Relaxed point defects in ZnO (F-43m)

Each is one defect in a periodic cell, named by the atoms that it adds and removes. Nearby atoms may have rearranged, and its site needn't be the most stable one. Unless it was free, the lattice is the bulk crystal's, which may come from another functional.

C in place of one O atom (CO26Zn27, charge -2), relaxed in r2SCAN:
54
Lattice="-6.8291 0 6.8291 0 6.8291 6.8291 -6.8291 6.8291 0" pbc="T T T"
Zn -4.551 2.278 2.28
Zn -6.829 4.596 2.277
Zn -9.068 6.825 2.279
O -3.406 3.42 3.402
O -5.685 5.669 3.451
O -7.991 7.965 3.453
Zn -2.263 2.296 4.531
Zn -4.534 4.561 4.532
Zn -6.825 6.828 4.536
Zn -2.282 6.81 4.53
Zn -6.826 2.276 4.6
Zn -9.103 4.556 4.569
Zn -11.383 6.831 4.599
O -5.67 3.464 5.647
O -10.187 7.984 5.642
O -7.96 5.697 5.716
O -3.419 5.698 5.687
O -5.686 7.97 5.704
O -7.956 10.24 5.687
Zn -9.066 2.269 6.835
Zn -6.817 4.513 6.837
Zn -11.39 4.597 6.835
Zn -2.274 4.553 6.793
Zn -9.141 6.841 6.838
Zn -4.547 6.827 6.832
Zn -6.827 9.112 6.833
Zn -13.634 6.866 6.853
Zn -11.402 9.072 6.854
C -12.516 7.966 7.917
O -7.984 3.432 7.98
O -10.221 5.674 7.981
O -5.683 5.691 7.977
O -7.964 7.976 7.978
O -3.412 7.964 7.978
O -5.693 10.248 7.978
O -10.191 10.293 7.96
O -8.016 12.473 7.959
Zn -9.102 4.553 9.083
Zn -6.824 6.832 9.108
Zn -11.434 6.898 9.063
Zn -13.599 9.037 9.061
Zn -9.138 9.113 9.109
Zn -11.378 11.343 9.106
O -7.969 5.688 10.229
O -10.212 7.971 10.283
O -5.689 7.97 10.255
O -7.96 10.246 10.253
O -12.519 10.266 10.276
O -10.247 12.523 10.252
Zn -6.84 4.545 11.356
Zn -11.376 9.111 11.364
O -8.02 7.952 12.472
O -10.245 10.244 12.544
O -12.539 12.473 12.475

C in place of one O atom (CO26Zn27, atomic moments summing to 1.5 μB), relaxed in r2SCAN:
54
Lattice="-6.8291 0 6.8291 0 6.8291 6.8291 -6.8291 6.8291 0" pbc="T T T"
Zn -2.267 0.03 2.279
Zn -4.544 2.277 2.282
Zn -6.812 4.532 2.294
Zn -2.276 4.553 2.319
O -3.414 3.406 3.44
O -5.667 5.674 3.419
O -7.953 8.012 3.399
Zn -6.813 6.846 4.513
Zn -6.826 2.273 4.563
Zn -4.535 4.564 4.562
Zn -11.38 6.837 4.562
Zn -2.282 6.829 4.564
Zn -9.091 9.107 4.563
Zn -6.839 11.373 4.565
O -5.696 3.44 5.687
O -7.962 5.714 5.654
O -3.407 5.693 5.718
O -10.252 7.991 5.707
O -5.687 7.969 5.682
O -7.968 10.243 5.718
Zn -9.098 2.289 6.816
Zn -4.551 2.333 6.827
Zn -6.842 4.586 6.817
Zn -9.107 6.821 6.816
Zn -4.556 6.845 6.832
Zn -6.819 9.092 6.834
Zn -9.102 11.382 6.845
Zn -6.829 13.604 6.828
O -8.017 3.482 7.943
O -10.188 5.629 7.944
O -5.692 5.703 7.97
C -12.518 7.968 8.012
O -7.968 7.957 7.965
O -3.407 7.98 7.964
O -5.682 10.237 7.969
O -10.241 10.256 7.991
O -7.966 12.508 7.991
Zn -6.844 2.349 9.027
Zn -11.362 6.76 9.029
Zn -4.564 4.576 9.122
Zn -6.833 6.831 9.113
Zn -9.111 9.077 9.109
O -10.251 7.923 10.23
O -7.971 10.223 10.244
O -12.538 10.264 10.247
O -10.236 12.543 10.244
O -7.962 5.699 10.269
O -5.689 7.969 10.252
Zn -11.392 9.092 11.339
Zn -9.103 11.383 11.367
O -7.954 7.948 12.537
O -10.244 10.223 12.482
O -12.509 12.5 12.517
Zn -11.361 11.356 13.646

C in place of one O atom (CO26Zn27, charge +2), loosely relaxed in r2SCAN:
54
Lattice="-6.8291 0 6.8291 0 6.8291 6.8291 -6.8291 6.8291 0" pbc="T T T"
Zn -4.589 4.596 0.031
Zn -9.053 6.828 2.312
Zn -2.566 4.843 2.426
Zn -4.707 6.984 2.415
Zn -6.491 8.764 2.937
O -3.397 3.418 3.362
O -5.757 5.717 3.459
O -8.028 7.886 3.622
Zn -4.531 4.589 4.504
Zn -2.313 6.81 4.503
Zn -2.317 2.324 4.593
Zn -9.097 4.542 4.559
Zn -0.049 4.59 4.592
Zn -6.872 6.732 4.745
Zn -4.455 9.147 4.744
O -5.684 3.425 5.535
O -3.419 5.696 5.689
O -10.268 7.937 5.666
O -7.999 10.274 5.724
O -8.026 5.596 5.85
O -5.684 7.961 5.751
Zn -4.58 2.265 6.655
Zn -6.665 4.571 6.723
Zn -2.294 8.942 6.726
Zn -6.853 9.129 6.849
Zn -2.299 4.575 6.863
Zn -4.536 6.812 6.877
Zn -9.148 6.864 6.859
C -6.274 1.721 7.788
O -7.195 2.638 7.785
O -10.341 10.183 7.901
O -7.908 12.616 7.903
O -5.685 5.628 7.983
O -10.43 5.878 8.026
O -7.986 7.971 7.972
O -3.351 7.961 7.984
O -5.696 10.263 7.973
Zn -6.824 6.829 9.057
Zn -9.135 9.118 9.073
Zn -4.553 9.1 9.056
Zn -11.383 11.326 9.14
Zn -6.84 11.413 9.075
O -7.971 5.673 10.192
O -5.665 7.941 10.181
O -8.003 10.28 10.183
O -10.205 12.477 10.212
O -10.268 8.035 10.285
O -12.441 10.3 10.451
Zn -6.831 9.108 11.233
Zn -4.526 6.8 11.299
O -7.979 7.962 12.364
O -12.493 12.543 12.494
O -10.15 10.302 12.68
Zn -6.824 6.853 13.482

C in place of one O atom (CO26Zn27, charge +4), loosely relaxed in r2SCAN:
54
Lattice="-6.8291 0 6.8291 0 6.8291 6.8291 -6.8291 6.8291 0" pbc="T T T"
Zn -4.552 4.554 0.051
Zn -2.414 4.689 2.499
Zn -4.408 6.684 2.505
O -3.427 3.366 3.39
O -5.741 5.678 3.391
Zn -6.873 9.148 3.494
O -8.107 7.845 3.554
Zn -4.561 4.536 4.51
Zn -2.445 2.238 4.642
Zn -6.876 6.693 4.615
O -3.418 5.693 5.629
O -5.703 7.982 5.583
O -7.962 10.233 5.59
O -5.711 3.403 5.663
O -8.032 5.635 5.76
O -10.315 7.907 5.776
Zn -6.629 4.772 6.642
Zn -2.495 8.906 6.642
Zn -4.431 2.403 6.719
Zn -0.127 6.704 6.717
Zn -2.272 4.549 6.774
Zn -4.565 6.842 6.77
Zn -6.829 9.105 6.789
Zn -9.107 6.827 6.879
C -6.391 1.834 7.561
O -7.953 7.982 7.939
O -5.705 10.228 7.94
O -10.252 10.259 7.943
O -7.981 12.527 7.943
O -7.16 2.602 7.979
O -10.24 5.687 8.03
O -5.67 5.703 7.957
O -3.424 7.945 7.957
Zn -4.518 4.598 9.082
Zn -2.32 6.791 9.081
Zn -6.802 6.877 9.063
Zn -9.061 9.135 9.055
Zn -4.6 9.075 9.063
Zn -6.857 11.337 9.056
O -7.921 5.704 10.22
O -10.231 8.018 10.218
O -5.682 7.957 10.244
O -7.986 10.263 10.227
O -10.242 12.518 10.244
O -12.4 10.385 10.384
Zn -9.091 6.838 11.338
Zn -4.545 6.82 11.341
Zn -6.839 9.115 11.272
Zn -9.111 11.389 11.344
Zn -11.245 9.155 11.442
Zn -6.797 4.718 11.472
O -7.956 7.986 12.49
O -10.187 10.311 12.589
O -12.462 12.587 12.602

C in place of one O atom (CO26Zn27, charge -1, atomic moments summing to 0.7 μB), relaxed in r2SCAN:
54
Lattice="-6.8291 0 6.8291 0 6.8291 6.8291 -6.8291 6.8291 0" pbc="T T T"
Zn -4.539 2.289 2.27
Zn -6.814 4.588 2.264
Zn -2.272 4.554 2.297
Zn -9.065 6.848 2.263
Zn -4.592 6.836 2.288
O -3.41 3.412 3.429
O -5.69 5.65 3.471
O -7.99 7.983 3.454
Zn -6.832 6.831 4.546
Zn -4.523 4.557 4.565
Zn -0.021 4.55 4.567
Zn -2.275 6.811 4.568
Zn -9.097 9.125 4.567
O -5.712 3.451 5.641
O -7.978 5.695 5.697
O -3.404 5.687 5.725
O -10.226 7.966 5.656
O -5.687 7.969 5.699
O -7.969 10.248 5.725
Zn -6.74 0.055 6.767
Zn -4.638 2.227 6.766
Zn -9.065 2.283 6.832
Zn -6.844 4.53 6.831
Zn -11.364 4.58 6.83
Zn -9.143 6.825 6.835
Zn -4.553 6.833 6.838
Zn -6.821 9.102 6.839
Zn -9.102 11.381 6.864
O -10.271 10.217 7.93
O -7.936 12.55 7.929
O -7.989 3.442 7.994
O -10.218 5.665 7.996
O -5.696 5.686 7.966
C -12.516 7.968 8.024
O -7.973 7.962 7.966
O -3.404 7.975 7.965
O -5.682 10.253 7.965
Zn -6.835 6.823 9.102
Zn -13.615 9.1 9.115
Zn -9.144 9.086 9.092
Zn -11.396 11.349 9.093
O -5.687 7.971 10.227
O -7.982 10.253 10.2
O -10.228 12.513 10.2
O -7.962 5.695 10.258
O -10.214 7.951 10.285
O -12.516 10.284 10.3
Zn -4.533 6.823 11.354
Zn -11.371 9.107 11.374
Zn -6.841 9.12 11.353
Zn -9.103 11.385 11.37
O -7.977 7.975 12.483
O -10.228 10.245 12.526
O -12.494 12.491 12.47

C in place of one O atom (CO26Zn27, charge +1, atomic moments summing to 2.2 μB), relaxed in r2SCAN:
54
Lattice="-6.8291 0 6.8291 0 6.8291 6.8291 -6.8291 6.8291 0" pbc="T T T"
Zn -0.051 2.326 2.332
Zn -2.273 4.555 2.282
Zn -4.5 6.779 2.333
O -3.413 3.413 3.41
O -5.692 5.691 3.417
O -7.965 7.96 3.417
Zn -2.274 2.286 4.544
Zn -4.537 4.553 4.545
Zn -9.103 4.553 4.556
Zn -6.828 6.825 4.571
Zn -4.549 9.111 4.569
O -5.683 3.419 5.691
O -7.968 5.689 5.696
O -3.409 5.695 5.685
O -10.239 7.972 5.69
O -5.688 7.969 5.689
O -7.965 10.244 5.685
Zn -4.5 2.326 6.782
Zn -6.826 4.565 6.829
Zn -2.274 4.554 6.808
Zn -9.092 6.829 6.829
Zn -4.551 6.834 6.826
Zn -0.05 6.78 6.784
Zn -6.823 9.106 6.826
Zn -2.284 9.109 6.83
Zn -4.55 11.374 6.829
O -7.961 3.414 7.97
O -10.244 5.696 7.97
O -5.685 5.692 7.965
C -12.518 7.968 7.959
O -7.966 7.973 7.965
O -3.409 7.966 7.967
O -5.691 10.247 7.967
O -10.236 10.25 7.965
O -7.971 12.514 7.968
Zn -4.55 4.573 9.105
Zn -6.818 6.84 9.092
Zn -2.294 6.825 9.106
Zn -9.083 9.111 9.104
Zn -4.556 9.1 9.094
Zn -6.827 11.364 9.107
O -7.961 5.698 10.238
O -10.241 7.975 10.243
O -5.687 7.97 10.247
O -12.515 10.244 10.243
O -7.966 10.247 10.252
O -10.241 12.518 10.253
Zn -6.837 4.556 11.372
Zn -9.1 6.825 11.372
Zn -4.553 6.83 11.371
Zn -6.823 9.108 11.37
O -7.966 7.966 12.52
O -10.239 10.248 12.525
O -12.523 12.52 12.521

C in place of one O atom (CO26Zn27, charge +3, atomic moments summing to 0.7 μB), loosely relaxed in r2SCAN:
54
Lattice="-6.8291 0 6.8291 0 6.8291 6.8291 -6.8291 6.8291 0" pbc="T T T"
Zn -4.581 4.58 0.027
Zn -9.109 6.821 2.312
Zn -2.426 4.698 2.437
Zn -4.454 6.729 2.494
Zn -6.563 8.843 2.998
O -3.382 3.369 3.382
O -5.749 5.713 3.426
O -8.033 7.882 3.583
Zn -4.53 4.539 4.489
Zn -9.149 9.114 4.639
Zn -6.844 11.428 4.638
Zn -6.858 6.739 4.702
Zn -4.462 9.142 4.702
O -5.687 3.418 5.575
O -3.421 5.692 5.647
O -10.3 7.946 5.728
O -5.683 7.963 5.708
O -7.992 10.267 5.723
O -8.028 5.631 5.79
Zn -4.524 2.359 6.702
Zn -6.64 4.684 6.66
Zn -2.408 8.918 6.658
Zn -2.305 4.581 6.848
Zn -4.533 6.81 6.845
Zn -6.84 9.117 6.844
Zn -9.129 6.855 6.857
O -7.314 2.75 7.705
C -6.443 1.875 7.775
O -10.318 10.229 7.946
O -7.951 12.593 7.944
O -10.287 5.735 8.015
O -5.68 5.656 7.976
O -7.977 7.967 7.969
O -3.379 7.957 7.975
O -5.689 10.253 7.969
Zn -6.813 6.844 9.07
Zn -9.106 9.126 9.064
Zn -4.568 9.087 9.069
Zn -11.375 11.387 9.144
Zn -6.849 11.382 9.062
O -7.928 5.659 10.208
O -5.68 7.955 10.21
O -8.003 10.281 10.2
O -10.239 12.517 10.249
O -10.269 8.028 10.254
O -12.436 10.314 10.415
Zn -6.842 9.116 11.249
Zn -9.101 6.803 11.317
Zn -4.555 6.829 11.337
Zn -9.11 11.39 11.364
O -7.979 7.961 12.397
O -10.182 10.31 12.619
O -12.503 12.576 12.556
Zn -6.912 6.807 13.529
